Relaxed structures from a DFT study of the etch step (*Si)2Si(OH)2 + H2O(g) + NH3(g) → (*Si)Si(OH)3 + *SiH + NH3(g) (H2O breaking the Si-Si back bond, with NH3 as the proton's relay; once the site has reacted with 1 H2O) on Si(111), with one H on each top Si atom

They can include metastable forms and reference structures, such as a clean host or a free molecule. Learned potentials proposed many of the starting structures, and made any amorphous part.

A slab (H20O2Si54), relaxed in r2SCAN+rVV10 with the first 27 atoms held:
76
Lattice="11.531 0 0 -5.7655 9.9861 0 0 0 27.5" pbc="T T F"
H 1.922 1.11 6
H 5.765 1.11 6
H 9.609 1.11 6
H 0 4.438 6
H 3.844 4.438 6
H 7.687 4.438 6
H -1.922 7.767 6
H 1.922 7.767 6
H 5.766 7.767 6
Si 1.922 1.11 7.496
Si 5.765 1.11 7.496
Si 9.609 1.11 7.496
Si 0 4.438 7.496
Si 3.844 4.438 7.496
Si 7.687 4.438 7.496
Si -1.922 7.767 7.496
Si 1.922 7.767 7.496
Si 5.766 7.767 7.496
Si 0 0 8.28
Si 3.844 0 8.28
Si 7.687 0 8.28
Si -1.922 3.329 8.28
Si 1.922 3.329 8.28
Si 5.766 3.329 8.28
Si -3.844 6.657 8.28
Si 0 6.657 8.28
Si 3.844 6.657 8.28
Si 3.85 0.037 10.648
Si 1.918 3.326 10.644
Si 5.762 3.338 10.631
Si 9.598 3.319 10.627
Si 0.033 6.643 10.648
Si 3.848 6.649 10.632
Si -3.788 6.69 10.583
Si 1.91 9.979 10.63
Si 5.752 9.982 10.627
Si 5.835 5.589 11.304
Si -0.011 2.213 11.415
Si 7.673 2.211 11.417
Si -1.911 5.542 11.39
Si -3.841 8.89 11.39
Si -0.011 8.869 11.423
Si 3.83 8.866 11.417
Si 3.838 2.259 11.493
Si 1.952 5.522 11.493
Si 5.82 5.576 13.614
H 4.529 4.826 13.692
Si -2.009 5.526 13.728
Si -3.905 8.805 13.727
Si -0.049 2.193 13.764
Si 7.635 2.185 13.769
Si -0.042 8.849 13.774
Si 3.789 8.845 13.769
Si 3.778 2.187 13.879
Si 1.863 5.502 13.878
Si 1.85 1.006 14.503
Si 9.562 1.08 14.527
Si -0.121 4.426 14.513
Si 7.622 4.405 14.507
Si -1.974 7.734 14.514
Si 5.704 7.72 14.508
Si 5.724 1.071 14.566
Si 1.871 7.744 14.566
Si 3.301 4.123 15.181
H 1.799 0.946 16
H 9.577 1.089 16.024
H -0.202 4.414 16.008
H 7.617 4.468 15.998
O 4.536 4.86 16.012
H -1.99 7.726 16.009
H 5.76 7.687 15.999
H 5.785 1.049 16.06
H 1.882 7.81 16.06
H 1.676 3.06 16.412
O 2.445 3.624 16.515
H 4.419 4.77 16.964

A slab (H25NO3Si54), relaxed in r2SCAN+rVV10 with the first 27 atoms held:
83
Lattice="11.531 0 0 -5.7655 9.9861 0 0 0 27.5" pbc="T T F"
H 1.922 1.11 6
H 5.765 1.11 6
H 9.609 1.11 6
H 0 4.438 6
H 3.844 4.438 6
H 7.687 4.438 6
H -1.922 7.767 6
H 1.922 7.767 6
H 5.766 7.767 6
Si 1.922 1.11 7.496
Si 5.765 1.11 7.496
Si 9.609 1.11 7.496
Si 0 4.438 7.496
Si 3.844 4.438 7.496
Si 7.687 4.438 7.496
Si -1.922 7.767 7.496
Si 1.922 7.767 7.496
Si 5.766 7.767 7.496
Si 0 0 8.28
Si 3.844 0 8.28
Si 7.687 0 8.28
Si -1.922 3.329 8.28
Si 1.922 3.329 8.28
Si 5.766 3.329 8.28
Si -3.844 6.657 8.28
Si 0 6.657 8.28
Si 3.844 6.657 8.28
Si 3.849 0.038 10.647
Si 1.915 3.325 10.649
Si 5.763 3.343 10.631
Si 9.6 3.316 10.628
Si 0.036 6.64 10.648
Si 3.849 6.646 10.633
Si -3.784 6.695 10.577
Si 1.91 9.98 10.63
Si 5.753 9.984 10.628
Si 5.844 5.595 11.3
Si -0.012 2.211 11.43
Si 7.672 2.212 11.417
Si -1.912 5.542 11.381
Si -3.842 8.89 11.392
Si -0.012 8.868 11.416
Si 3.83 8.866 11.41
Si 3.839 2.259 11.49
Si 1.952 5.52 11.506
H 4.502 4.83 13.62
Si 5.8 5.562 13.608
Si -2.015 5.518 13.713
Si -3.909 8.81 13.73
Si -0.045 2.193 13.785
Si 7.633 2.186 13.77
Si -0.049 8.848 13.766
Si 3.788 8.851 13.761
Si 3.773 2.178 13.874
Si 1.854 5.496 13.899
Si 1.848 1.006 14.53
Si 9.559 1.081 14.528
Si -0.138 4.423 14.529
Si 7.611 4.408 14.506
Si -1.979 7.724 14.501
Si 5.697 7.712 14.492
Si 5.722 1.068 14.56
Si 1.868 7.75 14.551
Si 3.309 4.107 15.177
H 1.821 0.902 16.023
H 9.563 1.08 16.026
H -0.293 4.44 16.014
H 7.619 4.477 15.996
O 4.588 4.691 16.015
H -1.981 7.712 16
H 5.745 7.676 15.988
H 1.882 7.843 16.046
H 5.78 1.036 16.055
O 2.223 3.605 16.356
H 4.37 5.279 16.793
H 2.595 2.992 16.999
H 1.191 5.112 17.561
H 4.132 7.207 17.731
H 0.614 6.621 17.798
O 3.937 6.304 17.995
H 2.946 6.261 18.12
N 1.232 5.917 18.183
H 0.843 5.634 19.074

A slab (H25NO3Si54), relaxed in r2SCAN+rVV10 with the first 27 atoms held:
83
Lattice="11.531 0 0 -5.7655 9.9861 0 0 0 27.5" pbc="T T F"
H 1.922 1.11 6
H 5.765 1.11 6
H 9.609 1.11 6
H 0 4.438 6
H 3.844 4.438 6
H 7.687 4.438 6
H -1.922 7.767 6
H 1.922 7.767 6
H 5.766 7.767 6
Si 1.922 1.11 7.496
Si 5.765 1.11 7.496
Si 9.609 1.11 7.496
Si 0 4.438 7.496
Si 3.844 4.438 7.496
Si 7.687 4.438 7.496
Si -1.922 7.767 7.496
Si 1.922 7.767 7.496
Si 5.766 7.767 7.496
Si 0 0 8.28
Si 3.844 0 8.28
Si 7.687 0 8.28
Si -1.922 3.329 8.28
Si 1.922 3.329 8.28
Si 5.766 3.329 8.28
Si -3.844 6.657 8.28
Si 0 6.657 8.28
Si 3.844 6.657 8.28
Si 3.848 0.039 10.647
Si 1.919 3.325 10.646
Si 5.76 3.343 10.632
Si 9.598 3.319 10.628
Si 0.037 6.641 10.65
Si 3.854 6.648 10.632
Si -3.783 6.692 10.58
Si 1.909 9.98 10.63
Si 5.75 9.979 10.626
Si 5.844 5.594 11.306
Si -0.011 2.209 11.413
Si 7.67 2.213 11.414
Si -1.909 5.542 11.392
Si -3.842 8.889 11.389
Si -0.014 8.869 11.417
Si 3.828 8.865 11.417
Si 3.837 2.258 11.498
Si 1.958 5.521 11.497
H 4.498 4.827 13.626
Si 5.796 5.564 13.615
Si -2.028 5.528 13.732
Si -3.919 8.805 13.726
Si -0.051 2.184 13.762
Si 7.631 2.188 13.766
Si 3.784 8.845 13.77
Si -0.051 8.85 13.766
Si 3.76 2.196 13.885
Si 1.87 5.503 13.886
Si 1.843 1.002 14.517
Si 5.714 1.075 14.548
Si 9.554 1.08 14.526
Si -0.128 4.424 14.485
Si 7.601 4.404 14.514
Si -1.984 7.739 14.509
Si 5.694 7.71 14.509
Si 1.861 7.75 14.563
Si 3.315 4.136 15.206
H 1.783 0.921 16.011
H 5.8 1.044 16.044
H 9.57 1.091 16.023
H -0.2 4.399 15.988
H 7.602 4.463 16.004
O 4.59 4.803 15.974
H -1.993 7.737 16.007
H 5.75 7.683 16
H 1.862 7.825 16.057
H 1.445 3.55 16.379
O 2.399 3.607 16.502
H 4.757 4.565 16.932
H 3.162 2.003 17.701
H 4.409 0.955 17.844
N 3.885 1.67 18.335
O 5.168 4.084 18.432
H 4.745 3.182 18.517
H 3.427 1.22 19.118
H 4.743 4.63 19.097

A slab (H25NO3Si54), relaxed in r2SCAN+rVV10 with the first 27 atoms held:
83
Lattice="11.531 0 0 -5.7655 9.9861 0 0 0 27.5" pbc="T T F"
H 1.922 1.11 6
H 5.765 1.11 6
H 9.609 1.11 6
H 0 4.438 6
H 3.844 4.438 6
H 7.687 4.438 6
H -1.922 7.767 6
H 1.922 7.767 6
H 5.766 7.767 6
Si 1.922 1.11 7.496
Si 5.765 1.11 7.496
Si 9.609 1.11 7.496
Si 0 4.438 7.496
Si 3.844 4.438 7.496
Si 7.687 4.438 7.496
Si -1.922 7.767 7.496
Si 1.922 7.767 7.496
Si 5.766 7.767 7.496
Si 0 0 8.28
Si 3.844 0 8.28
Si 7.687 0 8.28
Si -1.922 3.329 8.28
Si 1.922 3.329 8.28
Si 5.766 3.329 8.28
Si -3.844 6.657 8.28
Si 0 6.657 8.28
Si 3.844 6.657 8.28
Si 1.915 3.325 10.649
Si 5.76 3.339 10.634
Si 9.6 3.315 10.628
Si 0.034 6.643 10.644
Si 3.854 6.645 10.631
Si -3.782 6.695 10.577
Si 1.91 9.979 10.629
Si 5.754 9.982 10.628
Si 3.846 0.042 10.651
Si 5.848 5.592 11.298
Si -0.011 2.209 11.429
Si 7.671 2.211 11.417
Si -1.91 5.541 11.379
Si -3.841 8.888 11.396
Si -0.014 8.87 11.416
Si 3.83 8.864 11.41
Si 3.835 2.262 11.508
Si 1.952 5.524 11.49
H 4.534 4.774 13.612
Si 5.808 5.549 13.605
Si -2.002 5.514 13.711
Si -3.913 8.805 13.735
Si -0.041 2.181 13.784
Si 7.633 2.181 13.77
Si 3.79 8.846 13.761
Si -0.052 8.851 13.766
Si 3.762 2.167 13.9
Si 1.876 5.492 13.876
Si 9.559 1.077 14.528
Si -0.116 4.418 14.505
Si 7.625 4.404 14.5
Si -1.978 7.72 14.499
Si 1.865 7.743 14.537
Si 5.694 7.697 14.494
Si 1.84 0.994 14.556
Si 5.723 1.068 14.57
Si 3.315 4.108 15.185
H 1.796 0.894 16.043
H 9.562 1.068 16.026
H -0.261 4.432 15.994
H 7.631 4.472 15.992
O 4.583 4.794 15.978
H -1.973 7.702 16
H 5.732 7.663 15.99
H 1.873 7.822 16.038
H 5.795 1.027 16.064
O 2.303 3.539 16.378
H 4.337 5.255 16.813
H 2.009 4.195 17.023
H 0.38 6.261 17.408
H 3.746 7.146 17.701
H 2.696 6.078 18.083
O 3.662 6.255 18.053
N 0.833 5.769 18.172
H 0.299 4.917 18.311
H 0.687 6.332 19.003

A slab (H25NO3Si54), relaxed in r2SCAN+rVV10 with the first 27 atoms held:
83
Lattice="11.531 0 0 -5.7655 9.9861 0 0 0 27.5" pbc="T T F"
H 1.922 1.11 6
H 5.765 1.11 6
H 9.609 1.11 6
H 0 4.438 6
H 3.844 4.438 6
H 7.687 4.438 6
H -1.922 7.767 6
H 1.922 7.767 6
H 5.766 7.767 6
Si 1.922 1.11 7.496
Si 5.765 1.11 7.496
Si 9.609 1.11 7.496
Si 0 4.438 7.496
Si 3.844 4.438 7.496
Si 7.687 4.438 7.496
Si -1.922 7.767 7.496
Si 1.922 7.767 7.496
Si 5.766 7.767 7.496
Si 0 0 8.28
Si 3.844 0 8.28
Si 7.687 0 8.28
Si -1.922 3.329 8.28
Si 1.922 3.329 8.28
Si 5.766 3.329 8.28
Si -3.844 6.657 8.28
Si 0 6.657 8.28
Si 3.844 6.657 8.28
Si 3.849 0.042 10.65
Si 1.918 3.327 10.646
Si 5.764 3.343 10.632
Si 9.595 3.319 10.626
Si 0.034 6.641 10.647
Si 3.852 6.645 10.632
Si -3.784 6.694 10.58
Si 1.911 9.978 10.63
Si 5.752 9.981 10.628
Si 5.845 5.593 11.307
Si -0.013 2.213 11.413
Si 7.671 2.21 11.417
Si -1.912 5.542 11.389
Si -3.84 8.891 11.392
Si -0.013 8.867 11.416
Si 3.831 8.864 11.413
Si 3.841 2.265 11.499
Si 1.951 5.522 11.497
H 4.513 4.802 13.629
Si 5.798 5.561 13.616
Si -2.019 5.517 13.725
Si -3.914 8.792 13.731
Si -0.056 2.191 13.762
Si 7.632 2.181 13.771
Si -0.046 8.843 13.766
Si 3.79 8.842 13.764
Si 3.78 2.191 13.889
Si 1.863 5.485 13.884
Si 1.845 1.001 14.486
Si 9.558 1.074 14.526
Si -0.129 4.423 14.515
Si 7.608 4.402 14.509
Si -1.975 7.725 14.508
Si 1.869 7.737 14.547
Si 5.693 7.705 14.514
Si 5.723 1.061 14.564
Si 3.317 4.128 15.206
H 1.787 0.95 15.99
H 9.576 1.081 16.023
H -0.231 4.411 16.009
H 7.614 4.464 16
O 4.531 4.897 15.979
H -1.981 7.717 16.006
H 5.746 7.677 16.004
H 1.887 7.829 16.042
H 5.789 1.022 16.059
H 1.857 2.815 16.372
O 2.399 3.601 16.502
H 4.398 5.169 16.932
H 1.374 5.092 17.665
H 1.081 6.694 17.808
N 1.438 5.884 18.301
O 4.173 5.771 18.437
H 3.181 5.869 18.505
H 4.41 5.117 19.1
H 0.812 5.707 19.077

A slab (H22O3Si54), relaxed in r2SCAN+rVV10 with the first 27 atoms held:
79
Lattice="11.531 0 0 -5.7655 9.9861 0 0 0 27.5" pbc="T T F"
H 1.922 1.11 6
H 5.765 1.11 6
H 9.609 1.11 6
H 0 4.438 6
H 3.844 4.438 6
H 7.687 4.438 6
H -1.922 7.767 6
H 1.922 7.767 6
H 5.766 7.767 6
Si 1.922 1.11 7.496
Si 5.765 1.11 7.496
Si 9.609 1.11 7.496
Si 0 4.438 7.496
Si 3.844 4.438 7.496
Si 7.687 4.438 7.496
Si -1.922 7.767 7.496
Si 1.922 7.767 7.496
Si 5.766 7.767 7.496
Si 0 0 8.28
Si 3.844 0 8.28
Si 7.687 0 8.28
Si -1.922 3.329 8.28
Si 1.922 3.329 8.28
Si 5.766 3.329 8.28
Si -3.844 6.657 8.28
Si 0 6.657 8.28
Si 3.844 6.657 8.28
Si 1.926 3.335 10.645
Si 9.609 3.314 10.621
Si 3.842 6.646 10.628
Si -3.834 6.66 10.608
Si -0.035 6.683 10.589
Si 1.927 9.978 10.629
Si 5.769 9.974 10.626
Si 3.847 0.069 10.676
Si 5.763 3.332 10.654
Si 1.867 5.577 11.339
Si 0.003 2.207 11.404
Si 7.689 2.209 11.418
Si -1.92 5.536 11.375
Si 5.788 5.556 11.41
Si -3.826 8.872 11.391
Si -0.005 8.882 11.404
Si 3.85 8.86 11.412
Si 3.844 2.297 11.591
Si 0 2.16 13.749
Si -1.886 5.489 13.708
Si 1.847 5.498 13.655
Si -3.832 8.774 13.727
Si 0.051 8.766 13.744
Si 7.694 2.165 13.767
Si 5.904 5.53 13.754
Si 3.866 8.815 13.763
H 3.038 4.657 13.858
Si 3.856 2.127 14.047
H 4.724 4.767 14.202
Si 1.873 0.965 14.515
Si 9.615 1.048 14.519
Si -0.001 4.378 14.5
Si 7.777 4.385 14.525
Si -1.894 7.693 14.5
Si 1.971 7.66 14.515
Si 5.786 7.714 14.538
Si 5.832 0.957 14.553
H 1.667 0.855 16.001
H 5.973 0.889 16.042
H 9.621 1.068 16.016
H -0.034 4.427 15.992
H 7.916 4.442 16.008
H -1.907 7.693 15.997
H 1.942 7.657 16.011
H 5.811 7.75 16.033
Si 3.963 3.295 16.129
O 2.917 4.545 16.286
O 5.444 3.844 16.571
H 5.997 3.202 17.023
H 2.908 1.558 17.1
O 3.673 2.123 17.244
H 2.906 4.967 17.15

A slab (H22O3Si54), relaxed in r2SCAN+rVV10 with the first 27 atoms held:
79
Lattice="11.531 0 0 -5.7655 9.9861 0 0 0 27.5" pbc="T T F"
H 1.922 1.11 6
H 5.765 1.11 6
H 9.609 1.11 6
H 0 4.438 6
H 3.844 4.438 6
H 7.687 4.438 6
H -1.922 7.767 6
H 1.922 7.767 6
H 5.766 7.767 6
Si 1.922 1.11 7.496
Si 5.765 1.11 7.496
Si 9.609 1.11 7.496
Si 0 4.438 7.496
Si 3.844 4.438 7.496
Si 7.687 4.438 7.496
Si -1.922 7.767 7.496
Si 1.922 7.767 7.496
Si 5.766 7.767 7.496
Si 0 0 8.28
Si 3.844 0 8.28
Si 7.687 0 8.28
Si -1.922 3.329 8.28
Si 1.922 3.329 8.28
Si 5.766 3.329 8.28
Si -3.844 6.657 8.28
Si 0 6.657 8.28
Si 3.844 6.657 8.28
Si 7.684 0.008 10.629
Si 11.519 0.007 10.621
Si 1.931 3.327 10.644
Si 5.754 3.33 10.628
Si 9.601 3.337 10.625
Si -3.84 6.662 10.61
Si -1.917 9.941 10.588
Si 0.061 6.625 10.675
Si 3.844 6.653 10.654
Si 3.842 2.153 11.339
Si -0.008 2.227 11.402
Si 7.677 2.23 11.412
Si -1.918 5.563 11.39
Si 5.781 5.559 11.414
Si -3.852 8.882 11.377
Si 0.003 8.867 11.402
Si 3.837 8.881 11.419
Si 1.99 5.507 11.59
Si -0.049 2.249 13.747
Si 3.769 2.178 13.655
Si -2 5.608 13.725
Si -3.873 8.938 13.71
Si -0.067 8.973 13.742
Si 7.648 2.266 13.762
Si 5.824 5.675 13.758
Si 3.803 8.907 13.769
H 3.642 3.631 13.852
Si 1.853 5.6 14.046
H 4.577 5.037 14.222
Si 1.873 1.141 14.502
Si 9.563 1.143 14.518
Si 5.702 1.201 14.513
Si -0.145 4.467 14.513
Si 7.66 4.48 14.537
Si -1.969 7.826 14.5
Si 5.769 7.87 14.529
Si 1.825 7.897 14.553
H 1.9 1.092 15.994
H 9.582 1.143 16.015
H 5.686 1.174 16.009
H -0.345 4.344 15.999
H 7.704 4.483 16.031
H -1.974 7.813 15.997
H 5.888 7.959 16.012
H 1.833 8.053 16.042
Si 2.919 5.112 16.127
O 3.491 3.584 16.281
O 4.127 6.125 16.578
H 3.84 6.923 17.03
H 3.844 3.363 17.148
H 0.881 5.056 17.085
O 1.753 5.433 17.24

A slab (H22O3Si54), relaxed in r2SCAN+rVV10 with the first 27 atoms held:
79
Lattice="11.531 0 0 -5.7655 9.9861 0 0 0 27.5" pbc="T T F"
H 1.922 1.11 6
H 5.765 1.11 6
H 9.609 1.11 6
H 0 4.438 6
H 3.844 4.438 6
H 7.687 4.438 6
H -1.922 7.767 6
H 1.922 7.767 6
H 5.766 7.767 6
Si 1.922 1.11 7.496
Si 5.765 1.11 7.496
Si 9.609 1.11 7.496
Si 0 4.438 7.496
Si 3.844 4.438 7.496
Si 7.687 4.438 7.496
Si -1.922 7.767 7.496
Si 1.922 7.767 7.496
Si 5.766 7.767 7.496
Si 0 0 8.28
Si 3.844 0 8.28
Si 7.687 0 8.28
Si -1.922 3.329 8.28
Si 1.922 3.329 8.28
Si 5.766 3.329 8.28
Si -3.844 6.657 8.28
Si 0 6.657 8.28
Si 3.844 6.657 8.28
Si 7.685 0.006 10.629
Si 11.517 0.006 10.623
Si 1.928 3.332 10.643
Si 5.76 3.335 10.627
Si 9.598 3.338 10.625
Si -3.841 6.665 10.611
Si -1.915 9.941 10.589
Si 0.062 6.623 10.675
Si 3.842 6.652 10.655
Si 3.844 2.16 11.323
Si -0.01 2.227 11.397
Si 7.678 2.228 11.415
Si -1.919 5.564 11.39
Si 5.781 5.563 11.418
Si -3.851 8.885 11.381
Si 0.005 8.865 11.401
Si 3.837 8.88 11.424
Si 1.988 5.507 11.596
Si 3.788 2.169 13.633
Si -0.058 2.254 13.74
Si -2.008 5.605 13.725
Si -3.872 8.925 13.719
Si -0.057 8.96 13.739
Si 7.648 2.263 13.767
Si 5.822 5.672 13.765
Si 3.803 8.902 13.775
H 3.658 3.614 13.881
Si 1.862 5.588 14.053
H 4.568 5.037 14.217
Si 1.874 1.145 14.464
Si 9.563 1.139 14.521
Si 5.707 1.184 14.516
Si -0.147 4.472 14.507
Si 7.655 4.475 14.545
Si -1.96 7.821 14.503
Si 5.766 7.865 14.542
Si 1.831 7.883 14.56
H 1.924 1.149 15.968
H 9.59 1.147 16.017
H 5.673 1.162 16.009
H -0.346 4.342 15.993
H 7.707 4.482 16.038
H -1.965 7.807 15.999
H 1.824 8.049 16.046
H 5.895 7.964 16.023
Si 2.93 5.079 16.148
H 3.001 2.843 16.449
O 3.587 3.607 16.421
O 4.13 6.13 16.506
H 0.855 5.14 17.048
O 1.754 5.424 17.239
H 3.898 6.79 17.165

A slab (H22O3Si54), relaxed in r2SCAN+rVV10 with the first 27 atoms held:
79
Lattice="11.531 0 0 -5.7655 9.9861 0 0 0 27.5" pbc="T T F"
H 1.922 1.11 6
H 5.765 1.11 6
H 9.609 1.11 6
H 0 4.438 6
H 3.844 4.438 6
H 7.687 4.438 6
H -1.922 7.767 6
H 1.922 7.767 6
H 5.766 7.767 6
Si 1.922 1.11 7.496
Si 5.765 1.11 7.496
Si 9.609 1.11 7.496
Si 0 4.438 7.496
Si 3.844 4.438 7.496
Si 7.687 4.438 7.496
Si -1.922 7.767 7.496
Si 1.922 7.767 7.496
Si 5.766 7.767 7.496
Si 0 0 8.28
Si 3.844 0 8.28
Si 7.687 0 8.28
Si -1.922 3.329 8.28
Si 1.922 3.329 8.28
Si 5.766 3.329 8.28
Si -3.844 6.657 8.28
Si 0 6.657 8.28
Si 3.844 6.657 8.28
Si 1.928 3.324 10.645
Si 9.606 3.314 10.621
Si -3.83 6.666 10.606
Si -0.027 6.677 10.593
Si 3.851 6.651 10.627
Si 1.924 9.981 10.629
Si 5.768 9.977 10.626
Si 3.846 0.069 10.676
Si 5.762 3.332 10.654
Si 1.885 5.566 11.333
Si -0.001 2.209 11.406
Si 7.687 2.211 11.423
Si -1.92 5.537 11.373
Si 5.796 5.558 11.404
Si -3.829 8.877 11.396
Si -0.007 8.879 11.401
Si 3.846 8.865 11.411
Si 3.846 2.295 11.596
Si 1.803 5.517 13.648
Si -1.915 5.495 13.702
Si 5.891 5.532 13.746
Si -3.847 8.785 13.734
Si 0.024 8.782 13.74
Si -0.005 2.163 13.75
Si 7.683 2.167 13.774
Si 3.855 8.822 13.761
H 2.989 4.708 13.997
Si 3.849 2.124 14.051
H 4.699 4.769 14.166
Si 1.864 0.975 14.53
Si 9.608 1.054 14.52
Si -0.037 4.384 14.499
Si 7.756 4.386 14.533
Si -1.912 7.696 14.501
Si 1.944 7.684 14.501
Si 5.772 7.716 14.535
Si 5.824 0.962 14.564
H 1.661 0.88 16.013
H 5.974 0.869 16.045
H 9.622 1.065 16.016
H -0.053 4.447 15.989
H 7.917 4.465 16.012
H -1.916 7.69 15.997
H 1.931 7.651 16
H 5.793 7.746 16.03
Si 3.936 3.252 16.157
H 2.79 5.208 16.168
O 5.447 3.824 16.43
O 2.782 4.335 16.567
O 3.772 2.034 17.241
H 5.809 3.623 17.298
H 2.894 1.664 17.359

A slab (H22O3Si54), relaxed in r2SCAN+rVV10 with the first 27 atoms held:
79
Lattice="11.531 0 0 -5.7655 9.9861 0 0 0 27.5" pbc="T T F"
H 1.922 1.11 6
H 5.766 1.11 6
H 9.609 1.11 6
H 0 4.438 6
H 3.844 4.438 6
H 7.687 4.438 6
H -1.922 7.767 6
H 1.922 7.767 6
H 5.766 7.767 6
Si 1.922 1.11 7.496
Si 5.766 1.11 7.496
Si 9.609 1.11 7.496
Si 0 4.438 7.496
Si 3.844 4.438 7.496
Si 7.687 4.438 7.496
Si -1.922 7.767 7.496
Si 1.922 7.767 7.496
Si 5.766 7.767 7.496
Si 0 0 8.28
Si 3.844 0 8.28
Si 7.687 0 8.28
Si -1.922 3.329 8.28
Si 1.922 3.329 8.28
Si 5.766 3.329 8.28
Si -3.844 6.658 8.28
Si 0 6.658 8.28
Si 3.844 6.658 8.28
Si 7.684 0.008 10.628
Si 11.519 0.008 10.621
Si 1.931 3.328 10.644
Si 5.754 3.331 10.628
Si 9.601 3.338 10.625
Si -3.84 6.662 10.609
Si -1.917 9.941 10.588
Si 0.062 6.626 10.675
Si 3.844 6.654 10.654
Si 3.841 2.154 11.339
Si -0.007 2.227 11.403
Si 7.677 2.231 11.411
Si -1.917 5.564 11.39
Si 5.781 5.56 11.413
Si -3.853 8.881 11.375
Si 0.003 8.868 11.403
Si 3.836 8.882 11.418
Si 1.99 5.508 11.589
Si 3.765 2.178 13.655
Si -0.049 2.25 13.748
Si -1.999 5.609 13.726
Si -3.876 8.936 13.708
Si -0.069 8.976 13.743
Si 7.648 2.268 13.762
Si 5.824 5.674 13.757
Si 3.803 8.909 13.768
H 3.632 3.63 13.851
Si 1.852 5.605 14.044
H 4.578 5.031 14.217
Si 1.871 1.138 14.501
Si 9.563 1.145 14.518
Si 5.701 1.204 14.514
Si -0.144 4.468 14.514
Si 7.66 4.481 14.537
Si -1.97 7.827 14.5
Si 5.767 7.868 14.528
Si 1.825 7.901 14.552
H 1.895 1.085 15.993
H 9.581 1.144 16.015
H 5.685 1.178 16.009
H -0.34 4.347 16
H 7.704 4.484 16.031
H -1.976 7.815 15.997
H 5.886 7.96 16.011
H 1.834 8.056 16.041
Si 2.913 5.112 16.125
O 3.449 3.571 16.281
O 4.14 6.106 16.57
H 0.881 5.09 17.098
H 3.869 6.892 17.051
H 3.78 3.337 17.154
O 1.758 5.458 17.242

A slab (H22O3Si54), relaxed in r2SCAN+rVV10 with the first 27 atoms held:
79
Lattice="11.531 0 0 -5.7655 9.9861 0 0 0 27.5" pbc="T T F"
H 1.922 1.11 6
H 5.765 1.11 6
H 9.609 1.11 6
H 0 4.438 6
H 3.844 4.438 6
H 7.687 4.438 6
H -1.922 7.767 6
H 1.922 7.767 6
H 5.766 7.767 6
Si 1.922 1.11 7.496
Si 5.765 1.11 7.496
Si 9.609 1.11 7.496
Si 0 4.438 7.496
Si 3.844 4.438 7.496
Si 7.687 4.438 7.496
Si -1.922 7.767 7.496
Si 1.922 7.767 7.496
Si 5.766 7.767 7.496
Si 0 0 8.28
Si 3.844 0 8.28
Si 7.687 0 8.28
Si -1.922 3.329 8.28
Si 1.922 3.329 8.28
Si 5.766 3.329 8.28
Si -3.844 6.657 8.28
Si 0 6.657 8.28
Si 3.844 6.657 8.28
Si 1.925 3.336 10.645
Si 9.609 3.314 10.622
Si 3.841 6.646 10.628
Si -3.835 6.659 10.609
Si -0.036 6.683 10.589
Si 1.927 9.979 10.629
Si 5.769 9.975 10.626
Si 3.847 0.07 10.675
Si 5.763 3.332 10.654
Si 1.865 5.578 11.34
Si 0.003 2.207 11.403
Si 7.689 2.209 11.419
Si -1.92 5.536 11.377
Si 5.788 5.556 11.41
Si -3.827 8.872 11.39
Si -0.006 8.883 11.402
Si 3.849 8.861 11.412
Si 3.843 2.298 11.591
Si 0.001 2.159 13.748
Si -1.883 5.489 13.71
Si 1.849 5.502 13.656
Si -3.832 8.773 13.726
Si 0.05 8.769 13.742
Si 7.695 2.166 13.769
Si 5.906 5.529 13.754
Si 3.865 8.816 13.763
H 3.046 4.669 13.855
Si 3.854 2.127 14.047
H 4.73 4.761 14.204
Si 1.872 0.964 14.514
Si 9.616 1.048 14.519
Si 0.003 4.378 14.502
Si 7.779 4.387 14.528
Si -1.894 7.694 14.5
Si 1.969 7.663 14.514
Si 5.786 7.714 14.537
Si 5.831 0.959 14.554
H 1.668 0.852 16
H 5.971 0.886 16.043
H 9.626 1.065 16.016
H -0.027 4.426 15.994
H 7.914 4.444 16.012
H -1.907 7.695 15.996
H 1.939 7.663 16.009
H 5.813 7.751 16.032
Si 3.962 3.295 16.129
O 2.921 4.551 16.285
O 5.443 3.842 16.575
H 5.994 3.196 17.026
H 2.899 1.559 17.093
O 3.663 2.126 17.244
H 2.912 4.971 17.151
